Relaxed crystal structures

ZrWO2N2 (P21), relaxed in r2SCAN:
{"group": "P2_1", "cell": {"a": 5.163, "b": 5.183, "c": 4.908, "beta": 91.17}, "sites": [["Zr", "2a", 0.0267, 0.25, 0.2683], ["W", "2a", 0.5117, 0.222, 0.6931], ["O", "2a", 0.3698, 0.1783, 0.0284], ["O", "2a", 0.8568, 0.1608, 0.8931], ["N", "2a", 0.2596, -0.0147, 0.5251], ["N", "2a", 0.724, -0.0162, 0.4365]]}

Zr2(BO4)(PO4) (I-4), relaxed in r2SCAN:
{"group": "I-4", "cell": {"a": 4.593, "c": 10.482}, "sites": [["Zr", "2b", 0, 0, 0.5], ["Zr", "2c", 0, 0.5, 0.25], ["B", "2a", 0, 0, 0], ["P", "2d", 0, 0.5, 0.75], ["O", "8g", 0.1443, 0.7556, 0.0751], ["O", "8g", 0.1417, 0.2481, 0.6757]]}

Zr2TiO6 (P-62m), relaxed in r2SCAN:
{"group": "P-62m", "cell": {"a": 5.555, "c": 3.157}, "sites": [["Ti", "1b", 0, 0, 0.5], ["Zr", "2c", "1/3", "2/3", 0], ["O", "3f", 0.2501, 0, 0], ["O", "3g", 0.5962, 0, 0.5]]}

Zr3O4NF (Amm2), relaxed in r2SCAN:
{"group": "Amm2", "cell": {"a": 3.384, "b": 10.061, "c": 5.501}, "sites": [["Zr", "2b", 0.5, 0, 0], ["Zr", "4d", 0, 0.3276, -0.042], ["N", "2a", 0, 0, 0.2516], ["O", "4d", 0, 0.1297, 0.8318], ["F", "2b", 0.5, 0, 0.5895], ["O", "4e", 0.5, 0.3008, 0.6915]]}

ZrSiO4 (P2/c), relaxed in r2SCAN:
{"group": "P2/c", "cell": {"a": 4.666, "b": 5.128, "c": 4.884, "beta": 98.57}, "sites": [["Zr", "2f", 0.5, 0.7211, 0.25], ["Si", "2e", 0, 0.1653, 0.25], ["O", "4g", 0.2174, 0.9197, 0.4814], ["O", "4g", 0.248, 0.3923, 0.3905]]}

ZrGeSiO6 (P312), relaxed in r2SCAN:
{"group": "P312", "cell": {"a": 4.761, "c": 4.556}, "sites": [["Zr", "1a", 0, 0, 0], ["Si", "1d", "1/3", "2/3", 0.5], ["Ge", "1f", "2/3", "1/3", 0.5], ["O", "6l", 0.3501, 0.9851, 0.2794]]}
